Relaxed structures from a DFT study of RhCl2 adsorbed on Rh(111) precovered with 9.9 O per nm²

They can include metastable forms and reference structures, such as a clean host or a free molecule. Learned potentials proposed many of the starting structures, and made any amorphous part.

A slab (Cl2O10Rh65), relaxed in rev-vdW-DF2 with the first 32 atoms held:
77
Lattice="10.7803 0 0 -5.3901 9.336 0 0 0 22.5" pbc="T T F"
Rh 0 1.556 6
Rh 2.695 1.556 6
Rh 5.39 1.556 6
Rh 8.085 1.556 6
Rh -1.347 3.89 6
Rh 1.347 3.89 6
Rh 4.043 3.89 6
Rh 6.738 3.89 6
Rh -2.695 6.224 6
Rh 0 6.224 6
Rh 2.695 6.224 6
Rh 5.39 6.224 6
Rh -4.043 8.558 6
Rh -1.348 8.558 6
Rh 1.348 8.558 6
Rh 4.043 8.558 6
Rh 1.347 0.778 8.2
Rh 4.043 0.778 8.2
Rh 6.738 0.778 8.2
Rh 9.433 0.778 8.2
Rh 0 3.112 8.2
Rh 2.695 3.112 8.2
Rh 5.39 3.112 8.2
Rh 8.085 3.112 8.2
Rh -1.347 5.446 8.2
Rh 1.347 5.446 8.2
Rh 4.043 5.446 8.2
Rh 6.738 5.446 8.2
Rh -2.695 7.78 8.2
Rh 0 7.78 8.2
Rh 2.695 7.78 8.2
Rh 5.39 7.78 8.2
Rh 2.664 4.67 10.342
Rh -1.354 7.006 10.329
Rh 0.005 0.002 10.377
Rh 5.377 0.002 10.376
Rh 1.346 2.324 10.383
Rh 4.038 2.318 10.362
Rh 6.73 2.326 10.398
Rh 9.433 2.326 10.389
Rh -0.007 4.668 10.367
Rh 5.414 4.676 10.353
Rh 8.081 4.656 10.42
Rh -4.033 6.997 10.373
Rh 1.342 7.005 10.394
Rh 4.026 7.008 10.366
Rh -2.701 9.33 10.412
Rh 2.697 9.33 10.385
Rh 4.029 3.966 12.381
Rh 5.328 6.202 12.514
Rh 1.43 3.924 12.576
Rh 0.038 6.23 12.632
Rh 2.669 6.207 12.605
Rh 1.358 8.544 12.623
Rh 3.991 8.488 12.623
Rh -1.333 8.559 12.645
Rh 2.771 1.586 12.68
Rh 5.302 1.632 12.672
Rh 8.022 1.553 12.688
Rh -1.306 3.913 12.697
Rh 6.599 4.005 12.736
Rh -2.712 6.201 12.654
Rh 0.03 1.563 12.753
Rh -4.075 8.507 12.77
O 9.385 0.703 13.842
O 6.644 0.778 13.843
O 8.017 3.172 13.798
O 1.423 0.8 13.885
O 0.154 3.209 13.869
O -1.316 5.474 13.858
O 5.278 7.603 13.871
O -2.666 7.739 13.872
O 0.063 7.772 13.859
O 3.983 1.814 14.265
Rh 3.484 3.616 14.707
Cl 2.678 5.821 14.973
Cl 5.674 4.252 15.078

A slab (Cl2O10Rh65), relaxed in rev-vdW-DF2 with the first 32 atoms held:
77
Lattice="10.7803 0 0 -5.3901 9.336 0 0 0 22.5" pbc="T T F"
Rh 0 1.556 6
Rh 2.695 1.556 6
Rh 5.39 1.556 6
Rh 8.085 1.556 6
Rh -1.347 3.89 6
Rh 1.347 3.89 6
Rh 4.043 3.89 6
Rh 6.738 3.89 6
Rh -2.695 6.224 6
Rh 0 6.224 6
Rh 2.695 6.224 6
Rh 5.39 6.224 6
Rh -4.043 8.558 6
Rh -1.348 8.558 6
Rh 1.348 8.558 6
Rh 4.043 8.558 6
Rh 1.347 0.778 8.2
Rh 4.043 0.778 8.2
Rh 6.738 0.778 8.2
Rh 9.433 0.778 8.2
Rh 0 3.112 8.2
Rh 2.695 3.112 8.2
Rh 5.39 3.112 8.2
Rh 8.085 3.112 8.2
Rh -1.347 5.446 8.2
Rh 1.347 5.446 8.2
Rh 4.043 5.446 8.2
Rh 6.738 5.446 8.2
Rh -2.695 7.78 8.2
Rh 0 7.78 8.2
Rh 2.695 7.78 8.2
Rh 5.39 7.78 8.2
Rh 5.401 0.002 10.372
Rh 8.085 0 10.408
Rh -1.342 2.329 10.385
Rh 1.349 2.33 10.381
Rh 4.039 2.336 10.376
Rh 6.741 2.324 10.372
Rh 0.001 4.668 10.394
Rh 2.699 4.669 10.381
Rh 5.405 4.674 10.36
Rh 8.079 4.667 10.38
Rh -1.349 7.008 10.38
Rh 1.355 7 10.385
Rh 4.041 7.015 10.353
Rh 6.735 7.004 10.387
Rh -2.693 9.321 10.36
Rh 5.378 9.331 10.353
Rh 0.028 1.591 12.624
Rh 2.68 1.594 12.573
Rh -1.295 3.945 12.602
Rh 1.346 3.891 12.568
Rh 4.002 3.884 12.573
Rh 6.74 3.952 12.609
Rh -2.731 6.245 12.573
Rh -0.021 6.152 12.602
Rh 2.679 6.182 12.624
Rh 5.409 6.187 12.635
Rh -1.4 8.525 12.609
Rh -4.001 8.56 12.635
Rh 5.377 1.564 12.735
Rh 8.107 1.59 12.735
Rh 1.329 8.522 12.735
Rh 4.077 8.538 12.862
O 1.379 0.832 13.838
O 3.949 0.755 13.834
O 5.363 3.204 13.834
O 8.142 3.255 13.847
O 4.011 5.392 13.838
O -0.095 7.659 13.847
O 6.732 0.781 13.891
O 9.512 0.882 13.906
O 2.645 7.66 13.906
O 5.545 7.691 13.895
Rh -0.633 5.033 14.848
Cl 1.339 3.896 14.944
Cl -2.612 6.176 14.921

A slab (Cl2O10Rh65), relaxed in rev-vdW-DF2 with the first 32 atoms held:
77
Lattice="10.7803 0 0 -5.3901 9.336 0 0 0 22.5" pbc="T T F"
Rh 0 1.556 6
Rh 2.695 1.556 6
Rh 5.39 1.556 6
Rh 8.085 1.556 6
Rh -1.347 3.89 6
Rh 1.347 3.89 6
Rh 4.043 3.89 6
Rh 6.738 3.89 6
Rh -2.695 6.224 6
Rh 0 6.224 6
Rh 2.695 6.224 6
Rh 5.39 6.224 6
Rh -4.043 8.558 6
Rh -1.348 8.558 6
Rh 1.348 8.558 6
Rh 4.043 8.558 6
Rh 1.347 0.778 8.2
Rh 4.043 0.778 8.2
Rh 6.738 0.778 8.2
Rh 9.433 0.778 8.2
Rh 0 3.112 8.2
Rh 2.695 3.112 8.2
Rh 5.39 3.112 8.2
Rh 8.085 3.112 8.2
Rh -1.347 5.446 8.2
Rh 1.347 5.446 8.2
Rh 4.043 5.446 8.2
Rh 6.738 5.446 8.2
Rh -2.695 7.78 8.2
Rh 0 7.78 8.2
Rh 2.695 7.78 8.2
Rh 5.39 7.78 8.2
Rh -4.027 6.994 10.344
Rh 1.354 7.016 10.346
Rh 5.401 0.009 10.362
Rh 8.085 0 10.355
Rh -1.349 2.346 10.396
Rh 1.358 2.329 10.382
Rh 6.737 2.327 10.391
Rh 4.05 2.354 10.404
Rh -2.683 4.656 10.352
Rh 0.01 4.675 10.372
Rh 2.7 4.672 10.399
Rh 5.375 4.672 10.386
Rh -1.336 7.014 10.363
Rh 4.055 7.002 10.376
Rh -5.376 9.333 10.4
Rh -2.699 9.334 10.393
Rh 6.72 3.881 12.508
Rh -2.643 6.232 12.475
Rh 5.41 6.257 12.544
Rh 0.024 1.55 12.625
Rh 2.644 1.469 12.6
Rh 2.72 6.248 12.624
Rh 0.008 6.274 12.584
Rh -4.023 8.467 12.627
Rh -1.376 8.567 12.64
Rh 4.061 8.573 12.607
Rh 5.364 1.615 12.683
Rh 8.089 1.617 12.671
Rh 1.297 3.926 12.669
Rh -1.464 3.958 12.7
Rh 4.126 3.977 12.749
Rh 1.354 8.614 13.025
O 9.495 0.776 13.844
O -0.084 3.112 13.837
O 2.691 3.051 13.753
O 1.346 5.49 13.828
O 3.971 0.772 13.867
O -0.165 7.717 13.92
O 2.878 7.71 13.922
O 6.732 1.015 13.954
O 6.158 7.175 14.141
O -2.063 5.44 14.159
Rh 6.815 5.282 14.674
Cl 4.559 4.745 15.044
Cl 7.41 3.509 15.91

A slab (Cl2O10Rh65), relaxed in rev-vdW-DF2 with the first 32 atoms held:
77
Lattice="10.7803 0 0 -5.3901 9.336 0 0 0 22.5" pbc="T T F"
Rh 0 1.556 6
Rh 2.695 1.556 6
Rh 5.39 1.556 6
Rh 8.085 1.556 6
Rh -1.347 3.89 6
Rh 1.347 3.89 6
Rh 4.043 3.89 6
Rh 6.738 3.89 6
Rh -2.695 6.224 6
Rh 0 6.224 6
Rh 2.695 6.224 6
Rh 5.39 6.224 6
Rh -4.043 8.558 6
Rh -1.348 8.558 6
Rh 1.348 8.558 6
Rh 4.043 8.558 6
Rh 1.347 0.778 8.2
Rh 4.043 0.778 8.2
Rh 6.738 0.778 8.2
Rh 9.433 0.778 8.2
Rh 0 3.112 8.2
Rh 2.695 3.112 8.2
Rh 5.39 3.112 8.2
Rh 8.085 3.112 8.2
Rh -1.347 5.446 8.2
Rh 1.347 5.446 8.2
Rh 4.043 5.446 8.2
Rh 6.738 5.446 8.2
Rh -2.695 7.78 8.2
Rh 0 7.78 8.2
Rh 2.695 7.78 8.2
Rh 5.39 7.78 8.2
Rh -1.354 6.997 10.326
Rh 1.358 2.332 10.356
Rh 4.042 2.317 10.362
Rh 6.725 2.329 10.378
Rh 9.434 2.32 10.387
Rh -0.005 4.668 10.372
Rh 2.671 4.676 10.37
Rh 5.405 4.671 10.373
Rh 8.073 4.651 10.418
Rh 1.35 6.999 10.405
Rh 4.03 6.992 10.351
Rh 6.739 6.994 10.376
Rh -2.698 9.325 10.39
Rh -0.003 9.328 10.377
Rh 2.703 9.333 10.38
Rh 5.387 9.334 10.386
Rh 4.024 3.953 12.429
Rh -0.011 1.564 12.633
Rh 5.321 1.618 12.628
Rh 8.09 1.553 12.617
Rh 1.41 3.885 12.579
Rh 0.007 6.215 12.646
Rh 5.336 6.193 12.557
Rh -1.364 8.542 12.607
Rh 4.068 8.586 12.617
Rh 2.756 1.558 12.684
Rh -1.322 3.903 12.688
Rh -2.728 6.184 12.651
Rh -4.065 8.518 12.711
Rh 1.307 8.588 12.674
Rh 6.601 3.977 12.768
Rh 2.645 6.133 12.753
O 6.714 0.857 13.831
O 0.102 3.128 13.849
O 8.045 3.111 13.806
O -0.021 7.785 13.85
O 2.723 7.814 13.787
O 1.332 0.807 13.852
O -1.343 5.451 13.867
O -2.694 7.744 13.853
O 5.332 7.663 13.855
O 4.037 1.626 14.231
Rh 3.503 3.375 14.754
Cl 5.664 4.121 15.11
Cl 2.526 5.414 15.141

A slab (Cl2O10Rh65), relaxed in rev-vdW-DF2 with the first 32 atoms held:
77
Lattice="10.7803 0 0 -5.3901 9.336 0 0 0 22.5" pbc="T T F"
Rh 0 1.556 6
Rh 2.695 1.556 6
Rh 5.39 1.556 6
Rh 8.085 1.556 6
Rh -1.347 3.89 6
Rh 1.347 3.89 6
Rh 4.043 3.89 6
Rh 6.738 3.89 6
Rh -2.695 6.224 6
Rh 0 6.224 6
Rh 2.695 6.224 6
Rh 5.39 6.224 6
Rh -4.043 8.558 6
Rh -1.348 8.558 6
Rh 1.348 8.558 6
Rh 4.043 8.558 6
Rh 1.347 0.778 8.2
Rh 4.043 0.778 8.2
Rh 6.738 0.778 8.2
Rh 9.433 0.778 8.2
Rh 0 3.112 8.2
Rh 2.695 3.112 8.2
Rh 5.39 3.112 8.2
Rh 8.085 3.112 8.2
Rh -1.347 5.446 8.2
Rh 1.347 5.446 8.2
Rh 4.043 5.446 8.2
Rh 6.738 5.446 8.2
Rh -2.695 7.78 8.2
Rh 0 7.78 8.2
Rh 2.695 7.78 8.2
Rh 5.39 7.78 8.2
Rh 2.69 4.669 10.332
Rh -0.002 9.334 10.35
Rh 2.703 0.003 10.379
Rh -1.339 2.333 10.362
Rh 1.35 2.34 10.391
Rh 4.037 2.34 10.385
Rh 6.732 2.339 10.359
Rh -2.684 4.666 10.377
Rh -0.002 4.671 10.402
Rh 5.386 4.66 10.358
Rh -4.038 7.003 10.394
Rh -1.345 7.002 10.395
Rh 1.354 6.996 10.371
Rh 4.05 7.004 10.403
Rh -5.389 9.333 10.389
Rh 2.694 9.32 10.357
Rh 8.011 1.529 12.447
Rh 1.377 8.591 12.535
Rh -0.088 1.571 12.615
Rh 5.425 1.613 12.574
Rh 6.715 3.8 12.602
Rh 1.347 3.899 12.632
Rh 2.736 6.28 12.64
Rh 5.398 6.254 12.632
Rh -4.124 8.56 12.616
Rh 3.99 8.587 12.594
Rh -1.346 3.783 12.661
Rh 4.065 3.911 12.682
Rh -2.707 6.161 12.715
Rh 0.017 6.248 12.736
Rh 2.673 1.567 12.766
Rh -1.324 8.586 12.771
O 6.687 5.306 13.848
O 1.403 5.463 13.845
O -2.807 7.779 13.849
O 1.198 0.746 13.858
O 4.176 0.884 13.873
O 2.687 3.162 13.88
O -1.347 5.342 13.868
O 4.075 5.528 13.869
O 0.17 7.878 13.879
O -0.876 2.583 14.222
Rh 8.253 1.88 14.871
Cl 3.682 9.047 14.918
Cl 6.386 1.64 16.072

A slab (O10Rh64), relaxed in rev-vdW-DF2 with the first 32 atoms held:
74
Lattice="10.7803 0 0 -5.3901 9.336 0 0 0 22.5" pbc="T T F"
Rh 0 1.556 6
Rh 2.695 1.556 6
Rh 5.39 1.556 6
Rh 8.085 1.556 6
Rh -1.347 3.89 6
Rh 1.347 3.89 6
Rh 4.043 3.89 6
Rh 6.738 3.89 6
Rh -2.695 6.224 6
Rh 0 6.224 6
Rh 2.695 6.224 6
Rh 5.39 6.224 6
Rh -4.043 8.558 6
Rh -1.348 8.558 6
Rh 1.348 8.558 6
Rh 4.043 8.558 6
Rh 1.347 0.778 8.2
Rh 4.043 0.778 8.2
Rh 6.738 0.778 8.2
Rh 9.433 0.778 8.2
Rh 0 3.112 8.2
Rh 2.695 3.112 8.2
Rh 5.39 3.112 8.2
Rh 8.085 3.112 8.2
Rh -1.347 5.446 8.2
Rh 1.347 5.446 8.2
Rh 4.043 5.446 8.2
Rh 6.738 5.446 8.2
Rh -2.695 7.78 8.2
Rh 0 7.78 8.2
Rh 2.695 7.78 8.2
Rh 5.39 7.78 8.2
Rh 4.042 2.317 10.347
Rh -1.351 7.006 10.335
Rh 0.007 0.002 10.384
Rh 5.382 0.004 10.38
Rh -1.346 2.332 10.399
Rh 1.344 2.322 10.363
Rh 6.737 2.327 10.358
Rh -2.695 4.673 10.375
Rh 0.005 4.669 10.366
Rh 2.697 4.653 10.367
Rh 5.387 4.657 10.369
Rh -4.034 7.001 10.383
Rh 1.347 7.007 10.385
Rh 4.042 7.008 10.355
Rh -2.696 9.333 10.412
Rh 2.704 9.331 10.393
Rh 1.385 3.953 12.545
Rh 6.686 3.976 12.549
Rh 2.689 6.182 12.525
Rh 2.76 1.593 12.634
Rh 5.314 1.604 12.631
Rh 4.035 3.934 12.559
Rh 5.342 6.154 12.555
Rh 1.37 8.542 12.635
Rh 3.986 8.474 12.636
Rh 8.011 1.573 12.723
Rh -1.348 3.89 12.743
Rh -2.725 6.22 12.666
Rh 0.049 6.225 12.651
Rh -1.333 8.567 12.664
Rh 0.042 1.567 12.766
Rh -4.083 8.531 12.779
O 9.39 0.698 13.846
O 1.458 0.825 13.898
O 6.625 0.77 13.858
O 4.025 2.51 13.914
O 0.167 3.223 13.867
O 7.908 3.208 13.852
O -1.329 5.479 13.86
O 5.278 7.581 13.883
O -2.668 7.758 13.877
O 0.071 7.765 13.864
